Relaxed structures from a DFT study of Cr on Ga's site at the threading edge (a-type) dislocation in GaN (P63mc)

They can include metastable forms and reference structures, such as a clean host or a free molecule. Learned potentials proposed many of the starting structures, and made any amorphous part.

The defect in the dipole's cell (CrGa339N340, charge +1, net moment 3.1 μB), relaxed in r2SCAN:
680
Lattice="27.1054 0 -0.0001 1.511 27.6512 -0.0001 0 0 10.3674" pbc="T T T"
Ga 12.818 1.77 -0.001
Ga 26.25 1.756 -0.001
Ga 2.557 1.935 -0.001
Ga 9.425 1.947 -0.001
Ga 4.124 4.728 0.004
Ga 7.864 4.746 0.004
Ga 17.974 9.806 0
Ga 21.074 9.772 0
Ga 24.165 9.85 0.001
Ga 14.911 9.943 0
Ga 27.194 10.045 0.001
Ga 11.897 10.131 0.001
Ga 19.519 12.543 0.001
Ga 22.579 12.566 0.002
Ga 16.497 12.693 0
Ga 25.588 12.766 0
Ga 13.502 12.896 -0.001
Ga 10.529 13.126 0
Ga 4.45 13.273 -0.001
Ga 7.516 13.293 0
Ga 21.038 15.26 0
Ga 18.052 15.423 0.001
Ga 24.019 15.468 0
Ga 15.078 15.663 0.001
Ga 26.981 15.768 0.001
Ga 12.081 15.863 0.001
Ga 2.895 15.976 0.002
Ga 9.048 16.018 0.002
Ga 5.969 16.059 0.001
Ga 16.727 18.415 0.006
Ga 25.333 18.477 0.007
Ga 13.698 18.604 0.003
Ga 1.273 18.684 0.003
Ga 10.623 18.748 0.002
Ga 4.378 18.797 0.001
Ga 7.507 18.817 0.001
Ga 18.81 21.124 0.006
Ga 23.248 21.149 0.005
Ga 9.116 21.542 -0.001
Ga 17.475 23.899 0.004
Ga 24.596 23.919 0.004
Ga 14.123 24.08 0
Ga 27.968 24.105 0
Ga 19.337 26.474 0.002
Ga 22.729 26.477 0.002
Ga 15.931 26.666 0.001
Ga 26.15 26.671 0.001
Ga 2.448 26.846 0
Ga 12.548 26.841 0
N 17.977 9.815 1.945
N 21.078 9.778 1.944
N 24.171 9.858 1.944
N 14.906 9.955 1.947
N 11.876 10.145 1.946
N 27.212 10.054 1.944
N 3.035 10.378 1.926
N 8.943 10.42 1.926
N 5.988 10.653 1.904
N 19.526 12.56 1.937
N 22.573 12.582 1.936
N 16.504 12.706 1.941
N 25.581 12.777 1.939
N 13.509 12.916 1.944
N 1.435 13.069 1.937
N 10.533 13.137 1.938
N 4.437 13.296 1.93
N 7.527 13.317 1.931
N 21.037 15.292 1.921
N 18.049 15.432 1.933
N 24.02 15.475 1.932
N 15.084 15.686 1.944
N 26.972 15.785 1.941
N 12.089 15.88 1.943
N 2.885 15.992 1.939
N 9.059 16.033 1.94
N 5.97 16.071 1.94
N 19.577 18.11 1.913
N 22.482 18.128 1.912
N 16.694 18.441 1.944
N 25.362 18.499 1.942
N 13.685 18.621 1.945
N 1.284 18.696 1.943
N 4.383 18.802 1.945
N 7.51 18.822 1.945
N 10.623 18.758 1.945
N 18.596 21.149 1.938
N 23.457 21.171 1.937
N 15.49 21.3 1.949
N 26.581 21.342 1.949
N 21.031 23.631 1.914
N 19.521 1.525 1.963
N 16.193 1.584 1.964
N 22.857 1.571 1.964
N 12.816 1.747 1.964
N 26.253 1.727 1.964
N 2.562 1.912 1.967
N 9.42 1.927 1.967
N 5.995 2.089 1.975
N 17.882 4.275 1.959
N 21.164 4.261 1.959
N 24.472 4.333 1.96
N 14.587 4.37 1.961
N 0.732 4.495 1.964
N 11.241 4.535 1.964
N 4.169 4.708 1.974
N 7.817 4.727 1.975
N 19.524 7.008 1.953
N 22.734 7.029 1.953
N 16.322 7.073 1.954
N 25.957 7.143 1.954
N 13.119 7.212 1.955
N 2.097 7.361 1.954
N 9.888 7.412 1.955
N 5.211 7.796 1.951
N 6.781 7.806 1.952
N 12.314 21.448 1.951
N 2.68 21.484 1.951
N 9.114 21.538 1.952
N 5.899 21.552 1.952
N 17.495 23.885 1.972
N 24.576 23.901 1.971
N 14.127 24.064 1.961
N 27.965 24.083 1.961
N 4.202 24.225 1.959
N 10.805 24.212 1.96
N 7.507 24.27 1.959
N 19.347 26.454 1.971
N 22.718 26.454 1.971
N 15.934 26.638 1.965
N 26.147 26.638 1.965
N 2.447 26.816 1.963
N 12.55 26.817 1.963
N 5.832 26.97 1.966
N 9.179 26.97 1.966
Ga 19.898 19.918 2.515
Ga 22.159 19.936 2.514
Ga 17.85 0.668 2.59
Ga 21.193 0.667 2.59
Ga 14.47 0.827 2.592
Ga 24.587 0.824 2.592
Ga 0.889 1.001 2.593
Ga 11.084 1.004 2.593
Ga 4.308 1.171 2.591
Ga 7.68 1.172 2.591
Ga 16.218 3.434 2.591
Ga 19.52 3.376 2.591
Ga 22.829 3.419 2.591
Ga 12.882 3.587 2.592
Ga 26.184 3.564 2.592
Ga 2.481 3.749 2.597
Ga 9.501 3.767 2.597
Ga 5.995 3.963 2.6
Ga 17.909 6.12 2.591
Ga 21.135 6.104 2.591
Ga 14.687 6.214 2.591
Ga 24.373 6.174 2.591
Ga 0.527 6.33 2.591
Ga 11.451 6.375 2.59
Ga 3.813 6.525 2.595
Ga 8.18 6.547 2.596
Ga 19.519 8.846 2.593
Ga 16.402 8.914 2.594
Ga 22.649 8.866 2.593
Ga 25.756 8.979 2.595
Ga 13.325 9.056 2.595
Ga 1.698 9.187 2.598
Ga 10.293 9.247 2.598
Ga 4.609 9.56 2.59
Ga 7.38 9.577 2.59
Ga 17.979 11.646 2.593
Ga 21.057 11.606 2.593
Ga 24.131 11.689 2.593
Ga 14.946 11.798 2.593
Ga 27.151 11.897 2.592
Ga 11.947 11.998 2.592
Ga 3.006 12.202 2.592
Ga 8.974 12.245 2.592
Ga 5.988 12.414 2.592
Ga 19.511 14.374 2.591
Ga 22.575 14.395 2.591
Ga 16.499 14.538 2.591
Ga 25.582 14.607 2.591
Ga 13.524 14.765 2.591
Ga 1.437 14.901 2.592
Ga 10.53 14.97 2.592
Ga 4.446 15.102 2.594
Ga 7.508 15.124 2.593
Ga 21.036 17.08 2.579
Ga 18.054 17.246 2.589
Ga 24.016 17.289 2.589
Ga 15.128 17.531 2.593
Ga 26.939 17.62 2.593
Ga 12.114 17.718 2.591
Ga 2.862 17.815 2.593
Ga 5.953 17.893 2.592
Ga 9.052 17.858 2.592
Ga 16.975 20.263 2.592
Ga 25.088 20.315 2.591
Ga 1.121 20.519 2.587
Ga 13.854 20.453 2.586
Ga 4.309 20.63 2.588
Ga 10.69 20.588 2.588
Ga 7.504 20.651 2.589
Ga 19.148 22.926 2.576
Ga 22.917 22.945 2.575
Ga 15.749 23.122 2.588
Ga 26.33 23.16 2.588
Ga 2.569 23.313 2.588
Ga 12.427 23.28 2.587
Ga 5.867 23.385 2.589
Ga 9.143 23.372 2.588
Ga 21.032 25.533 2.568
Ga 17.591 25.72 2.591
Ga 24.481 25.733 2.591
Ga 14.2 25.898 2.59
Ga 27.891 25.914 2.591
Ga 4.17 26.064 2.59
Ga 7.506 26.112 2.59
Ga 10.834 26.053 2.59
N 17.912 6.124 4.545
N 21.129 6.111 4.544
N 14.708 6.215 4.544
N 24.351 6.18 4.544
N 0.454 6.324 4.541
N 11.527 6.364 4.542
N 3.582 6.495 4.527
N 8.417 6.515 4.527
N 19.516 8.841 4.538
N 16.403 8.904 4.538
N 22.645 8.861 4.537
N 13.339 9.04 4.537
N 25.744 8.968 4.535
N 1.667 9.167 4.534
N 10.328 9.222 4.535
N 4.545 9.545 4.504
N 7.448 9.562 4.505
N 17.969 11.631 4.532
N 21.057 11.594 4.532
N 24.141 11.673 4.532
N 14.938 11.781 4.535
N 27.159 11.881 4.533
N 11.941 11.976 4.536
N 3.005 12.193 4.524
N 8.977 12.235 4.525
N 5.989 12.379 4.512
N 19.5 14.35 4.523
N 22.588 14.371 4.522
N 16.494 14.527 4.53
N 25.59 14.597 4.529
N 13.517 14.745 4.536
N 1.444 14.889 4.531
N 10.522 14.957 4.533
N 4.453 15.085 4.528
N 7.5 15.106 4.528
N 21.038 17.017 4.496
N 18.084 17.247 4.518
N 23.99 17.291 4.518
N 15.149 17.518 4.538
N 26.92 17.612 4.535
N 12.12 17.707 4.538
N 2.856 17.807 4.536
N 9.049 17.848 4.537
N 5.949 17.886 4.536
N 20.244 19.863 4.543
N 21.816 19.875 4.543
N 17.134 20.253 4.548
N 24.934 20.308 4.547
N 13.904 20.45 4.547
N 28.179 20.521 4.546
N 4.294 20.634 4.544
N 10.702 20.589 4.545
N 7.502 20.655 4.544
N 5.864 23.4 4.55
N 9.143 23.386 4.55
N 17.847 0.692 4.558
N 21.196 0.693 4.558
N 14.47 0.851 4.556
N 24.587 0.853 4.555
N 0.889 1.032 4.557
N 11.083 1.03 4.557
N 4.314 1.206 4.562
N 7.675 1.206 4.562
N 19.52 3.392 4.552
N 22.829 3.439 4.552
N 16.218 3.451 4.552
N 12.887 3.603 4.553
N 26.179 3.586 4.553
N 2.473 3.769 4.561
N 9.509 3.784 4.562
N 5.996 4.029 4.576
N 19.209 22.942 4.558
N 22.858 22.962 4.557
N 15.776 23.129 4.556
N 26.305 23.171 4.555
N 2.559 23.33 4.551
N 12.435 23.293 4.552
N 21.032 25.565 4.559
N 17.6 25.741 4.559
N 24.472 25.758 4.558
N 14.204 25.92 4.555
N 27.887 25.942 4.555
N 4.172 26.092 4.555
N 7.505 26.135 4.554
N 10.831 26.078 4.556
Ga 4.866 7.741 5.109
Ga 7.129 7.757 5.11
Ga 19.521 1.55 5.182
Ga 16.189 1.609 5.182
Ga 22.86 1.6 5.182
Ga 12.819 1.769 5.183
Ga 26.249 1.754 5.183
Ga 2.557 1.935 5.183
Ga 9.426 1.946 5.183
Ga 5.995 2.118 5.181
Ga 17.882 4.29 5.18
Ga 21.162 4.277 5.181
Ga 14.593 4.383 5.179
Ga 24.464 4.351 5.18
Ga 0.71 4.507 5.179
Ga 11.263 4.543 5.178
Ga 4.124 4.728 5.187
Ga 7.864 4.745 5.188
Ga 19.522 7.011 5.181
Ga 22.72 7.034 5.18
Ga 16.334 7.074 5.18
Ga 25.911 7.145 5.179
Ga 13.166 7.209 5.178
Ga 1.946 7.352 5.181
Ga 10.042 7.401 5.182
Ga 17.974 9.806 5.184
Ga 21.074 9.771 5.184
Ga 24.165 9.85 5.185
Ga 14.911 9.943 5.183
Ga 27.194 10.045 5.185
Ga 11.897 10.131 5.184
Ga 3.009 10.381 5.181
Ga 8.973 10.422 5.181
Ga 5.99 10.592 5.171
Ga 19.519 12.542 5.185
Ga 22.58 12.564 5.185
Ga 16.497 12.693 5.184
Ga 25.588 12.765 5.183
Ga 13.502 12.897 5.183
Ga 1.442 13.06 5.183
Ga 10.529 13.126 5.183
Ga 4.45 13.273 5.183
Ga 7.516 13.294 5.183
Ga 21.038 15.256 5.184
Ga 18.052 15.421 5.184
Ga 24.019 15.466 5.184
Ga 15.079 15.664 5.184
Ga 26.98 15.769 5.184
Ga 12.081 15.864 5.185
Ga 2.894 15.977 5.185
Ga 9.048 16.018 5.185
Ga 5.969 16.06 5.185
Ga 19.646 18.093 5.182
Ga 22.417 18.112 5.183
Ga 16.731 18.417 5.189
Ga 25.329 18.48 5.189
Ga 13.7 18.606 5.186
Ga 1.271 18.685 5.187
Ga 10.624 18.748 5.186
Ga 4.378 18.798 5.185
Ga 7.507 18.817 5.185
Ga 18.844 21.122 5.184
Ga 23.215 21.145 5.183
Ga 15.57 21.289 5.182
Ga 26.505 21.336 5.182
Ga 12.337 21.448 5.182
Ga 2.657 21.49 5.182
Ga 9.117 21.542 5.183
Ga 5.893 21.559 5.182
Ga 21.031 23.696 5.203
Ga 17.517 23.9 5.182
Ga 24.555 23.92 5.182
Ga 14.136 24.079 5.182
Ga 27.956 24.104 5.183
Ga 4.2 24.244 5.182
Ga 10.805 24.228 5.182
Ga 7.506 24.285 5.182
Ga 19.345 26.487 5.179
Ga 22.719 26.489 5.179
Ga 15.936 26.663 5.185
Ga 26.145 26.668 5.185
Ga 2.446 26.844 5.183
Ga 12.55 26.84 5.183
Ga 5.836 26.993 5.182
Ga 9.175 26.992 5.182
N 19.521 1.526 7.148
N 16.193 1.584 7.149
N 22.857 1.571 7.148
N 12.816 1.747 7.148
N 26.252 1.727 7.147
N 17.882 4.275 7.143
N 21.164 4.261 7.142
N 24.472 4.333 7.144
N 14.587 4.37 7.144
N 0.732 4.495 7.147
N 11.241 4.535 7.148
N 19.524 7.007 7.136
N 22.734 7.029 7.137
N 16.322 7.073 7.137
N 25.957 7.143 7.138
N 13.119 7.212 7.139
N 2.097 7.36 7.138
N 9.888 7.412 7.139
N 5.211 7.795 7.135
N 6.781 7.806 7.135
N 17.977 9.815 7.129
N 21.078 9.778 7.128
N 24.171 9.858 7.128
N 14.906 9.955 7.131
N 11.877 10.145 7.129
N 27.212 10.054 7.127
N 3.035 10.378 7.11
N 8.943 10.42 7.11
N 5.988 10.653 7.088
N 19.526 12.561 7.12
N 22.573 12.582 7.12
N 16.504 12.706 7.125
N 25.581 12.777 7.123
N 13.509 12.916 7.128
N 1.435 13.069 7.121
N 10.533 13.137 7.122
N 4.437 13.296 7.114
N 7.527 13.317 7.114
N 21.037 15.292 7.105
N 18.049 15.432 7.117
N 24.02 15.476 7.116
N 15.084 15.686 7.128
N 26.972 15.784 7.125
N 12.089 15.88 7.127
N 2.885 15.992 7.123
N 9.059 16.033 7.124
N 5.97 16.071 7.123
N 19.577 18.11 7.097
N 22.482 18.129 7.097
N 16.694 18.441 7.126
N 25.362 18.499 7.125
N 13.685 18.621 7.128
N 1.284 18.696 7.127
N 4.383 18.802 7.128
N 7.51 18.822 7.129
N 10.623 18.758 7.129
N 18.599 21.151 7.118
N 23.454 21.173 7.117
N 15.49 21.3 7.133
N 26.58 21.342 7.132
N 12.314 21.448 7.135
N 2.68 21.484 7.135
N 9.114 21.538 7.136
N 5.899 21.552 7.135
N 17.496 23.886 7.146
N 24.574 23.902 7.145
N 14.127 24.065 7.142
N 27.965 24.084 7.142
N 4.202 24.225 7.142
N 10.804 24.213 7.143
N 7.507 24.27 7.143
N 15.935 26.638 7.148
N 26.147 26.637 7.148
N 2.447 26.816 7.146
N 12.55 26.817 7.147
N 5.832 26.97 7.149
N 9.179 26.97 7.149
N 2.562 1.912 7.15
N 9.42 1.927 7.151
N 5.995 2.089 7.158
N 4.169 4.708 7.158
N 7.817 4.727 7.159
N 21.031 23.627 7.2
N 19.35 26.453 7.155
N 22.715 26.453 7.154
Ga 19.897 19.918 7.702
Ga 22.159 19.936 7.7
Ga 17.85 0.668 7.775
Ga 21.193 0.667 7.775
Ga 14.47 0.827 7.776
Ga 24.588 0.825 7.776
Ga 0.889 1.001 7.777
Ga 11.084 1.004 7.777
Ga 4.308 1.171 7.775
Ga 7.68 1.172 7.775
Ga 16.218 3.434 7.775
Ga 19.52 3.376 7.775
Ga 22.829 3.419 7.775
Ga 12.882 3.587 7.776
Ga 26.184 3.564 7.776
Ga 2.481 3.749 7.781
Ga 9.501 3.767 7.781
Ga 5.995 3.963 7.783
Ga 17.909 6.119 7.775
Ga 21.135 6.104 7.775
Ga 14.687 6.214 7.775
Ga 24.373 6.174 7.774
Ga 0.527 6.33 7.774
Ga 11.451 6.375 7.774
Ga 3.813 6.525 7.778
Ga 8.18 6.547 7.779
Ga 19.519 8.846 7.777
Ga 16.402 8.914 7.778
Ga 22.649 8.866 7.777
Ga 25.756 8.979 7.779
Ga 13.325 9.056 7.779
Ga 1.698 9.187 7.781
Ga 10.293 9.247 7.781
Ga 4.609 9.56 7.774
Ga 7.38 9.577 7.774
Ga 17.979 11.646 7.777
Ga 21.057 11.606 7.777
Ga 24.131 11.689 7.777
Ga 14.946 11.798 7.777
Ga 27.151 11.897 7.776
Ga 11.947 11.998 7.776
Ga 3.006 12.202 7.776
Ga 8.974 12.245 7.776
Ga 5.988 12.414 7.776
Ga 19.511 14.374 7.775
Ga 22.575 14.395 7.775
Ga 16.499 14.538 7.775
Ga 25.582 14.607 7.774
Ga 13.524 14.765 7.775
Ga 1.437 14.901 7.775
Ga 10.53 14.97 7.775
Ga 4.446 15.102 7.777
Ga 7.508 15.124 7.777
Ga 21.036 17.081 7.763
Ga 18.054 17.246 7.773
Ga 24.016 17.289 7.773
Ga 15.128 17.531 7.776
Ga 26.939 17.62 7.776
Ga 12.114 17.718 7.775
Ga 2.862 17.815 7.776
Ga 5.953 17.893 7.776
Ga 9.052 17.857 7.776
Ga 16.975 20.262 7.772
Ga 25.089 20.314 7.771
Ga 1.121 20.519 7.771
Ga 13.854 20.452 7.77
Ga 4.309 20.63 7.772
Ga 10.69 20.588 7.772
Ga 7.504 20.651 7.772
Ga 19.116 22.92 7.793
Ga 22.948 22.94 7.792
Ga 15.744 23.122 7.769
Ga 26.335 23.16 7.769
Ga 2.57 23.313 7.771
Ga 12.426 23.28 7.77
Ga 5.867 23.385 7.772
Ga 9.142 23.372 7.772
Ga 21.032 25.543 7.775
Ga 17.59 25.721 7.775
Ga 24.481 25.734 7.775
Ga 14.199 25.898 7.774
Ga 27.892 25.915 7.775
Ga 4.17 26.064 7.773
Ga 7.506 26.112 7.773
Ga 10.834 26.053 7.773
N 17.847 0.683 9.743
N 21.196 0.684 9.743
N 14.468 0.853 9.739
N 24.589 0.855 9.739
N 0.89 1.033 9.741
N 11.082 1.032 9.741
N 4.314 1.207 9.746
N 7.674 1.207 9.746
N 16.218 3.449 9.736
N 19.52 3.388 9.736
N 22.828 3.438 9.736
N 12.887 3.604 9.737
N 26.179 3.587 9.736
N 2.474 3.77 9.745
N 9.509 3.784 9.745
N 17.912 6.123 9.728
N 21.128 6.11 9.728
N 14.708 6.215 9.728
N 24.351 6.18 9.727
N 0.454 6.324 9.725
N 11.527 6.364 9.725
N 3.582 6.495 9.71
N 8.417 6.515 9.711
N 19.516 8.841 9.721
N 16.403 8.904 9.721
N 22.644 8.861 9.721
N 13.339 9.04 9.721
N 25.743 8.968 9.719
N 1.667 9.167 9.717
N 10.328 9.222 9.719
N 4.545 9.545 9.688
N 7.448 9.562 9.688
N 17.969 11.631 9.716
N 21.057 11.595 9.716
N 24.14 11.674 9.715
N 14.938 11.781 9.719
N 27.159 11.881 9.717
N 11.941 11.976 9.72
N 3.006 12.193 9.707
N 8.977 12.235 9.708
N 5.989 12.379 9.696
N 19.501 14.352 9.706
N 22.588 14.373 9.706
N 16.494 14.527 9.714
N 25.59 14.598 9.713
N 13.517 14.744 9.72
N 1.445 14.888 9.714
N 10.522 14.957 9.716
N 4.453 15.085 9.711
N 7.5 15.105 9.712
N 21.038 17.023 9.68
N 18.084 17.249 9.703
N 23.99 17.293 9.702
N 15.146 17.516 9.721
N 26.923 17.61 9.719
N 12.118 17.706 9.722
N 2.857 17.805 9.719
N 9.049 17.848 9.72
N 5.949 17.885 9.719
N 20.24 19.878 9.73
N 21.82 19.891 9.729
N 17.119 20.248 9.729
N 24.948 20.303 9.728
N 13.897 20.447 9.73
N 28.185 20.518 9.729
N 4.296 20.633 9.727
N 10.7 20.588 9.728
N 7.502 20.654 9.727
N 15.745 23.129 9.737
N 26.334 23.171 9.736
N 2.567 23.33 9.734
N 12.426 23.292 9.735
N 5.865 23.4 9.733
N 9.141 23.386 9.733
N 17.588 25.741 9.742
N 24.485 25.758 9.742
N 14.199 25.922 9.739
N 27.892 25.943 9.739
N 4.174 26.093 9.739
N 7.505 26.135 9.738
N 10.83 26.079 9.739
N 5.996 4.03 9.759
N 19.109 22.954 9.763
N 22.957 22.978 9.763
N 21.033 25.546 9.764
Ga 4.866 7.741 10.293
Ga 7.129 7.757 10.294
Cr 21.032 23.627 10.285
Ga 19.521 1.544 10.366
Ga 16.189 1.607 10.366
Ga 22.86 1.597 10.366
Ga 5.995 2.119 10.365
Ga 17.883 4.288 10.364
Ga 21.161 4.276 10.364
Ga 14.594 4.382 10.363
Ga 24.464 4.351 10.363
Ga 0.71 4.507 10.362
Ga 11.263 4.543 10.362
Ga 19.522 7.011 10.365
Ga 22.719 7.033 10.364
Ga 16.334 7.073 10.364
Ga 25.911 7.145 10.363
Ga 13.167 7.209 10.362
Ga 1.946 7.352 10.365
Ga 10.043 7.401 10.365
Ga 3.009 10.381 10.365
Ga 8.973 10.422 10.365
Ga 5.99 10.592 10.355
Ga 1.443 13.059 10.366
Ga 19.645 18.1 10.365
Ga 22.417 18.119 10.366
Ga 15.558 21.289 10.365
Ga 26.516 21.337 10.365
Ga 12.333 21.448 10.366
Ga 2.66 21.49 10.366
Ga 5.894 21.558 10.366
Ga 4.204 24.245 10.366
Ga 10.801 24.228 10.366
Ga 7.506 24.285 10.366
Ga 5.836 26.994 10.366
Ga 9.174 26.992 10.366
